Relaxed surfaces of Hf2N (P42/mnm)

Miller indices refer to the conventional cell with roughly a = 5.3 Å, c = 3.2 Å. A slab's termination, or an adsorbate's site, needn't be the most stable one. Unless it was free, the lattice is the bulk crystal's, which may come from another functional.

A (111) slab with S added as an adsorbate (12 Hf, 6 N and 1 S atoms), relaxed in r2SCAN with the first 7 atoms held:
19
Lattice="6.2381 0 0 1.693 6.0039 0 0 0 21.3734" pbc="T T F"
N 7.888 5.971 6.67
N 3.168 2.398 7.303
Hf 4.873 3.689 7.385
Hf 4.452 0.595 7.547
Hf 1.781 4.124 7.547
Hf 1.38 1.045 7.661
N 6.238 4.722 8.71
Hf 3.216 2.362 9.78
N 1.39 1.045 9.905
Hf 6.333 2.848 9.942
Hf 4.356 5.26 9.871
Hf 7.485 5.782 10.214
N 4.5 3.475 11.22
Hf 1.528 1.027 12.173
Hf 2.546 4.017 12.326
Hf 4.759 1.708 12.409
Hf 5.686 4.689 12.545
N 7.562 5.835 12.463
S 6.813 2.808 13.777

A (111) slab with S added as an adsorbate (12 Hf, 6 N and 1 S atoms), relaxed in r2SCAN with the first 7 atoms held:
19
Lattice="6.2381 0 0 1.693 6.0039 0 0 0 21.3734" pbc="T T F"
N 7.888 5.971 6.67
N 3.168 2.398 7.303
Hf 4.873 3.689 7.385
Hf 4.452 0.595 7.547
Hf 1.781 4.124 7.547
Hf 1.38 1.045 7.661
N 6.238 4.722 8.71
Hf 3.202 2.417 9.754
N 1.399 1.06 9.875
Hf 6.296 2.808 9.935
Hf 4.404 5.295 9.929
Hf 7.518 5.701 10.214
N 4.521 3.426 11.161
Hf 1.451 1.091 12.068
Hf 4.64 1.518 12.365
Hf 2.709 4.053 12.358
Hf 5.827 4.425 12.585
N 7.586 5.747 12.556
S 4.296 3.257 14.212

A (111) slab with CO added as an adsorbate (1 C, 32 Hf, 16 N and 1 O atoms), relaxed in r2SCAN with the first 25 atoms held:
50
Lattice="6.2381 0 0 2.852 12.0078 0 0 0 24.8406" pbc="T T F"
N 6.212 0.031 6.678
N 1.449 3.614 7.313
N 6.032 9.606 7.326
Hf 3.17 2.33 7.37
Hf 7.742 8.269 7.38
Hf 6.299 1.903 7.513
Hf 7.309 11.411 7.529
Hf 2.742 5.398 7.598
Hf 4.649 7.886 7.588
Hf 5.912 5.002 7.745
Hf 4.245 10.96 7.68
N 4.557 1.273 8.693
N 2.853 7.282 8.727
Hf 1.51 3.579 9.717
Hf 6.055 9.583 9.717
Hf 2.768 0.694 9.94
Hf 4.629 3.151 9.94
N 5.971 4.924 9.94
Hf 7.313 6.698 9.94
Hf 2.936 9.155 9.94
N 4.278 10.928 9.94
Hf 5.887 0.266 10.163
Hf 4.194 6.269 10.163
N 2.852 2.563 11.17
N 7.397 8.567 11.17
Hf 4.313 10.778 12.148
Hf 6.02 4.827 12.188
Hf 2.882 4.49 12.342
Hf 7.433 10.508 12.344
N 5.98 0.199 12.414
N 4.286 6.219 12.435
Hf 1.12 1.943 12.477
Hf 5.71 7.954 12.519
Hf 4.242 1.652 12.609
Hf 2.563 7.645 12.572
N 1.179 3.894 13.632
N 5.741 9.922 13.665
Hf 4.245 6.026 14.612
Hf 5.976 0.118 14.665
Hf 7.412 5.925 14.709
Hf 5.752 11.872 14.714
Hf 5.712 3.228 14.79
N 2.67 7.59 14.939
N 4.266 1.591 15.007
Hf 2.622 3.026 14.964
Hf 7.315 8.997 14.998
Hf 4.199 9.166 15.012
C 5.788 7.408 15.276
N 4.086 11.161 15.651
O 5.733 8.548 16.269

A (111) slab with CO added as an adsorbate (1 C, 32 Hf, 16 N and 1 O atoms), relaxed in r2SCAN with the first 25 atoms held:
50
Lattice="6.2381 0 0 2.852 12.0078 0 0 0 24.8406" pbc="T T F"
N 6.212 0.031 6.678
N 1.449 3.614 7.313
N 6.032 9.606 7.326
Hf 3.17 2.33 7.37
Hf 7.742 8.269 7.38
Hf 6.299 1.903 7.513
Hf 7.309 11.411 7.529
Hf 2.742 5.398 7.598
Hf 4.649 7.886 7.588
Hf 5.912 5.002 7.745
Hf 4.245 10.96 7.68
N 4.557 1.273 8.693
N 2.853 7.282 8.727
Hf 1.51 3.579 9.717
Hf 6.055 9.583 9.717
Hf 2.768 0.694 9.94
Hf 4.629 3.151 9.94
N 5.971 4.924 9.94
Hf 7.313 6.698 9.94
Hf 2.936 9.155 9.94
N 4.278 10.928 9.94
Hf 5.887 0.266 10.163
Hf 4.194 6.269 10.163
N 2.852 2.563 11.17
N 7.397 8.567 11.17
Hf 4.322 10.802 12.136
Hf 6.025 4.82 12.187
Hf 7.431 10.502 12.349
N 5.976 0.196 12.429
Hf 2.882 4.482 12.355
Hf 1.113 1.938 12.472
N 4.301 6.213 12.453
Hf 5.701 7.954 12.464
Hf 4.234 1.644 12.616
Hf 2.536 7.622 12.586
N 1.169 3.876 13.632
N 5.727 9.93 13.629
Hf 4.204 6.042 14.637
Hf 5.964 0.119 14.678
Hf 5.694 3.229 14.797
Hf 7.395 5.89 14.804
N 2.686 7.572 14.835
Hf 5.749 11.839 14.755
Hf 4.165 9.164 14.938
N 4.251 1.574 15.017
Hf 2.595 3.003 14.969
Hf 7.25 8.98 15.002
C 5.596 7.575 15.487
N 4.056 11.097 15.656
O 6.737 7.352 16.259

A (111) slab (32 Hf and 16 N atoms), relaxed in r2SCAN with the first 25 atoms held:
48
Lattice="6.2381 0 0 2.852 12.0078 0 0 0 24.8406" pbc="T T F"
N 6.212 0.031 6.678
N 1.449 3.614 7.313
N 6.032 9.606 7.326
Hf 3.17 2.33 7.37
Hf 7.742 8.269 7.38
Hf 6.299 1.903 7.513
Hf 7.309 11.411 7.529
Hf 2.742 5.398 7.598
Hf 4.649 7.886 7.588
Hf 5.912 5.002 7.745
Hf 4.245 10.96 7.68
N 4.557 1.273 8.693
N 2.853 7.282 8.727
Hf 1.51 3.579 9.717
Hf 6.055 9.583 9.717
Hf 2.768 0.694 9.94
Hf 4.629 3.151 9.94
N 5.971 4.924 9.94
Hf 7.313 6.698 9.94
Hf 2.936 9.155 9.94
N 4.278 10.928 9.94
Hf 5.887 0.266 10.163
Hf 4.194 6.269 10.163
N 2.852 2.563 11.17
N 7.397 8.567 11.17
Hf 4.363 10.858 12.117
Hf 6.037 4.85 12.186
N 5.973 0.195 12.44
Hf 1.076 1.964 12.445
Hf 2.915 4.464 12.396
N 4.286 6.208 12.422
Hf 5.602 7.986 12.418
Hf 7.475 10.455 12.421
Hf 4.196 1.597 12.614
Hf 2.479 7.556 12.601
N 1.153 3.857 13.623
N 5.675 9.879 13.637
Hf 4.315 6.136 14.605
Hf 5.972 0.18 14.676
Hf 7.494 5.752 14.741
Hf 5.609 3.256 14.775
Hf 3.94 9.238 14.817
Hf 5.762 11.757 14.785
N 4.211 1.543 15.023
Hf 2.519 2.896 14.97
N 2.546 7.533 15.023
Hf 7.071 8.822 14.969
N 4.023 11.105 15.65

A (111) slab with H added as an adsorbate (1 H, 32 Hf and 16 N atoms), relaxed in r2SCAN with the first 25 atoms held:
49
Lattice="6.2381 0 0 2.852 12.0078 0 0 0 24.8406" pbc="T T F"
N 6.212 0.031 6.678
N 1.449 3.614 7.313
N 6.032 9.606 7.326
Hf 3.17 2.33 7.37
Hf 7.742 8.269 7.38
Hf 6.299 1.903 7.513
Hf 7.309 11.411 7.529
Hf 2.742 5.398 7.598
Hf 4.649 7.886 7.588
Hf 5.912 5.002 7.745
Hf 4.245 10.96 7.68
N 4.557 1.273 8.693
N 2.853 7.282 8.727
Hf 1.51 3.579 9.717
Hf 6.055 9.583 9.717
Hf 2.768 0.694 9.94
Hf 4.629 3.151 9.94
N 5.971 4.924 9.94
Hf 7.313 6.698 9.94
Hf 2.936 9.155 9.94
N 4.278 10.928 9.94
Hf 5.887 0.266 10.163
Hf 4.194 6.269 10.163
N 2.852 2.563 11.17
N 7.397 8.567 11.17
Hf 4.366 10.865 12.113
Hf 6.041 4.851 12.189
N 5.973 0.195 12.436
Hf 2.92 4.462 12.403
N 4.287 6.208 12.427
Hf 5.591 7.991 12.406
Hf 7.48 10.446 12.434
Hf 1.079 1.963 12.45
Hf 4.198 1.581 12.604
Hf 2.473 7.554 12.596
N 1.156 3.85 13.586
N 5.667 9.878 13.639
Hf 4.319 6.155 14.597
Hf 5.986 0.191 14.678
Hf 5.63 3.248 14.793
Hf 7.513 5.713 14.768
Hf 3.907 9.249 14.797
Hf 5.763 11.759 14.776
N 4.216 1.565 14.998
Hf 2.52 2.887 14.989
N 2.528 7.511 15.004
Hf 7.039 8.787 14.966
N 4.03 11.108 15.648
H 0.997 3.986 16.022

A (111) slab with H added as an adsorbate (1 H, 32 Hf and 16 N atoms), relaxed in r2SCAN with the first 25 atoms held:
49
Lattice="6.2381 0 0 2.852 12.0078 0 0 0 24.8406" pbc="T T F"
N 6.212 0.031 6.678
N 1.449 3.614 7.313
N 6.032 9.606 7.326
Hf 3.17 2.33 7.37
Hf 7.742 8.269 7.38
Hf 6.299 1.903 7.513
Hf 7.309 11.411 7.529
Hf 2.742 5.398 7.598
Hf 4.649 7.886 7.588
Hf 5.912 5.002 7.745
Hf 4.245 10.96 7.68
N 4.557 1.273 8.693
N 2.853 7.282 8.727
Hf 1.51 3.579 9.717
Hf 6.055 9.583 9.717
Hf 2.768 0.694 9.94
Hf 4.629 3.151 9.94
N 5.971 4.924 9.94
Hf 7.313 6.698 9.94
Hf 2.936 9.155 9.94
N 4.278 10.928 9.94
Hf 5.887 0.266 10.163
Hf 4.194 6.269 10.163
N 2.852 2.563 11.17
N 7.397 8.567 11.17
Hf 4.367 10.859 12.119
Hf 6.033 4.853 12.179
N 5.977 0.193 12.442
Hf 1.061 1.972 12.438
Hf 2.913 4.465 12.404
N 4.283 6.209 12.426
Hf 5.613 7.977 12.417
Hf 7.48 10.451 12.42
Hf 4.184 1.581 12.61
Hf 2.491 7.561 12.595
N 1.139 3.865 13.635
N 5.683 9.87 13.639
Hf 4.34 6.131 14.615
Hf 5.986 0.175 14.68
Hf 7.495 5.772 14.746
Hf 5.582 3.245 14.775
Hf 3.954 9.231 14.818
Hf 5.779 11.74 14.794
N 4.208 1.539 15.013
Hf 2.499 2.879 14.962
N 2.571 7.516 15.002
Hf 7.092 8.822 14.958
N 4.034 11.101 15.648
H 5.788 5.083 15.692

A (111) slab with S added as an adsorbate (32 Hf, 16 N and 1 S atoms), relaxed in r2SCAN with the first 25 atoms held:
49
Lattice="6.2381 0 0 2.852 12.0078 0 0 0 24.8406" pbc="T T F"
N 6.212 0.031 6.678
N 1.449 3.614 7.313
N 6.032 9.606 7.326
Hf 3.17 2.33 7.37
Hf 7.742 8.269 7.38
Hf 6.299 1.903 7.513
Hf 7.309 11.411 7.529
Hf 2.742 5.398 7.598
Hf 4.649 7.886 7.588
Hf 5.912 5.002 7.745
Hf 4.245 10.96 7.68
N 4.557 1.273 8.693
N 2.853 7.282 8.727
Hf 1.51 3.579 9.717
Hf 6.055 9.583 9.717
Hf 2.768 0.694 9.94
Hf 4.629 3.151 9.94
N 5.971 4.924 9.94
Hf 7.313 6.698 9.94
Hf 2.936 9.155 9.94
N 4.278 10.928 9.94
Hf 5.887 0.266 10.163
Hf 4.194 6.269 10.163
N 2.852 2.563 11.17
N 7.397 8.567 11.17
Hf 4.35 10.843 12.113
Hf 6.037 4.836 12.199
N 5.972 0.193 12.425
Hf 2.895 4.482 12.385
N 4.29 6.21 12.416
Hf 5.612 7.984 12.418
Hf 7.459 10.464 12.395
Hf 1.092 1.958 12.478
Hf 4.217 1.602 12.594
Hf 2.489 7.582 12.598
N 1.173 3.868 13.613
N 5.677 9.884 13.637
Hf 5.956 0.153 14.642
Hf 4.29 6.116 14.574
Hf 5.65 3.236 14.834
Hf 7.504 5.784 14.776
Hf 3.966 9.245 14.838
Hf 5.749 11.781 14.755
N 4.222 1.557 14.98
Hf 2.599 2.964 15.037
N 2.559 7.541 15.015
Hf 7.097 8.865 14.95
N 4.026 11.131 15.646
S 0.966 3.971 16.672

A (111) slab with S added as an adsorbate (32 Hf, 16 N and 1 S atoms), relaxed in r2SCAN with the first 25 atoms held:
49
Lattice="6.2381 0 0 2.852 12.0078 0 0 0 24.8406" pbc="T T F"
N 6.212 0.031 6.678
N 1.449 3.614 7.313
N 6.032 9.606 7.326
Hf 3.17 2.33 7.37
Hf 7.742 8.269 7.38
Hf 6.299 1.903 7.513
Hf 7.309 11.411 7.529
Hf 2.742 5.398 7.598
Hf 4.649 7.886 7.588
Hf 5.912 5.002 7.745
Hf 4.245 10.96 7.68
N 4.557 1.273 8.693
N 2.853 7.282 8.727
Hf 1.51 3.579 9.717
Hf 6.055 9.583 9.717
Hf 2.768 0.694 9.94
Hf 4.629 3.151 9.94
N 5.971 4.924 9.94
Hf 7.313 6.698 9.94
Hf 2.936 9.155 9.94
N 4.278 10.928 9.94
Hf 5.887 0.266 10.163
Hf 4.194 6.269 10.163
N 2.852 2.563 11.17
N 7.397 8.567 11.17
Hf 4.383 10.904 12.116
Hf 6.068 4.877 12.21
N 5.965 0.199 12.438
Hf 1.031 1.992 12.394
Hf 2.944 4.439 12.411
N 4.292 6.214 12.427
Hf 5.557 8.01 12.362
Hf 7.5 10.415 12.459
Hf 4.159 1.548 12.608
Hf 2.435 7.497 12.604
N 5.648 9.858 13.621
N 1.137 3.815 13.666
Hf 4.39 6.217 14.634
Hf 6.032 0.224 14.67
Hf 3.827 9.27 14.734
Hf 5.489 3.266 14.804
Hf 1.374 5.635 14.83
Hf 5.801 11.646 14.839
Hf 6.949 8.654 14.948
N 4.183 1.447 14.965
Hf 2.408 2.721 14.995
N 2.511 7.526 14.967
N 4.027 11.084 15.667
S 3.49 4.532 16.324

A (111) slab (40 Hf and 20 N atoms), relaxed in r2SCAN with the first 18 atoms held:
60
Lattice="6.2381 0 0 2.852 12.0078 0 0 0 27.3007" pbc="T T F"
Hf 5.887 0.266 11.413
Hf 4.194 6.269 11.413
N 2.852 2.563 12.42
N 7.397 8.567 12.42
Hf 6.055 4.861 13.427
Hf 4.362 10.865 13.427
N 5.971 0.202 13.65
Hf 1.075 1.975 13.65
Hf 2.936 4.433 13.65
N 4.278 6.206 13.65
Hf 5.62 7.979 13.65
Hf 7.481 10.437 13.65
Hf 4.194 1.547 13.873
Hf 2.501 7.551 13.873
N 1.159 3.845 14.88
N 5.704 9.849 14.88
Hf 6.055 0.139 15.887
Hf 4.362 6.143 15.887
N 6.221 0.031 7.946
Hf 3.161 2.308 8.61
N 1.443 3.606 8.555
Hf 7.727 8.228 8.615
N 6.032 9.582 8.553
Hf 6.288 1.912 8.747
Hf 2.749 5.374 8.847
Hf 4.636 7.869 8.812
Hf 7.317 11.381 8.772
Hf 4.275 10.939 8.886
Hf 5.93 4.999 8.989
N 4.554 1.259 9.928
N 2.85 7.269 9.97
Hf 1.526 3.567 10.983
Hf 6.056 9.542 10.967
Hf 2.931 9.163 11.143
N 4.26 10.945 11.115
Hf 2.772 0.673 11.165
Hf 4.637 3.145 11.175
N 5.956 4.925 11.184
Hf 7.325 6.671 11.196
Hf 7.469 5.741 16.104
N 2.6 7.487 16.116
Hf 3.919 9.268 16.126
Hf 5.784 11.739 16.136
N 4.296 1.467 16.185
Hf 5.625 3.249 16.158
Hf 2.5 2.87 16.333
Hf 7.03 8.845 16.318
N 5.705 5.143 17.33
N 4.002 11.153 17.372
Hf 2.626 7.413 18.311
Hf 4.281 1.473 18.414
Hf 1.238 1.031 18.529
Hf 3.919 4.543 18.488
Hf 5.807 7.038 18.453
Hf 8.506 10.5 18.553
N 2.524 2.83 18.748
Hf 7.067 4.184 18.685
N 7.113 8.806 18.746
Hf 5.395 10.104 18.69
N 5.721 0.373 19.355

A (210) slab (20 Hf and 10 N atoms), relaxed in r2SCAN with the first 10 atoms held:
30
Lattice="3.2498 0 0 0 11.9063 0 0 0 26.2031" pbc="T T F"
N 1.625 1.191 11.559
Hf 1.625 3.3 12.263
Hf 0 8.822 12.478
N 0 4.763 12.75
Hf 0 0.703 13.021
Hf 1.625 6.225 13.237
N 1.625 8.334 13.941
Hf 1.625 10.444 14.644
Hf 0 4.059 14.86
N 0 0 15.131
Hf 1.625 0.689 7.756
N 0 2.136 7.843
Hf 0 6.416 7.811
Hf 0 9.869 8.218
Hf 1.625 3.713 8.289
N 1.625 5.862 9.106
Hf 1.625 7.966 9.964
Hf 0 1.765 10.127
N 0 9.51 10.362
Hf 0 5.333 10.58
Hf 1.625 10.999 10.724
Hf 0 7.763 15.359
Hf 1.625 1.526 15.464
N 1.625 3.585 16.347
Hf 1.625 5.706 17.13
Hf 0 11.593 17.382
Hf 0 3.018 17.644
N 0 7.257 17.661
Hf 1.625 8.673 17.774
N 1.625 10.663 18.17

A (101) slab (20 Hf and 10 N atoms), relaxed in r2SCAN with the first 10 atoms held:
30
Lattice="5.3247 0 0 0 6.2381 0 0 0 27.7344" pbc="T T F"
Hf 1.573 2.044 11.912
Hf 1.09 5.163 11.912
Hf 3.752 0.183 13.048
Hf 4.235 3.302 13.048
N 2.662 1.96 13.867
N 0 5.079 13.867
Hf 1.09 0.618 14.686
Hf 1.573 3.737 14.686
Hf 3.752 1.876 15.822
Hf 4.235 4.995 15.822
Hf 3.702 2.844 7.74
Hf 4.285 5.963 7.74
N 0.024 1.609 8.261
N 2.638 4.729 8.261
Hf 1.682 0.402 9.091
Hf 0.981 3.521 9.091
Hf 4.275 1.518 10.325
Hf 3.712 4.637 10.325
N 2.651 0.259 11.097
N 0.011 3.378 11.097
N 5.313 0.542 16.638
N 2.674 3.661 16.638
Hf 1.05 2.402 17.409
Hf 1.613 5.521 17.409
Hf 4.344 0.399 18.643
Hf 3.643 3.518 18.643
N 5.3 2.311 19.473
N 2.687 5.43 19.473
Hf 1.623 1.076 19.994
Hf 1.04 4.195 19.994
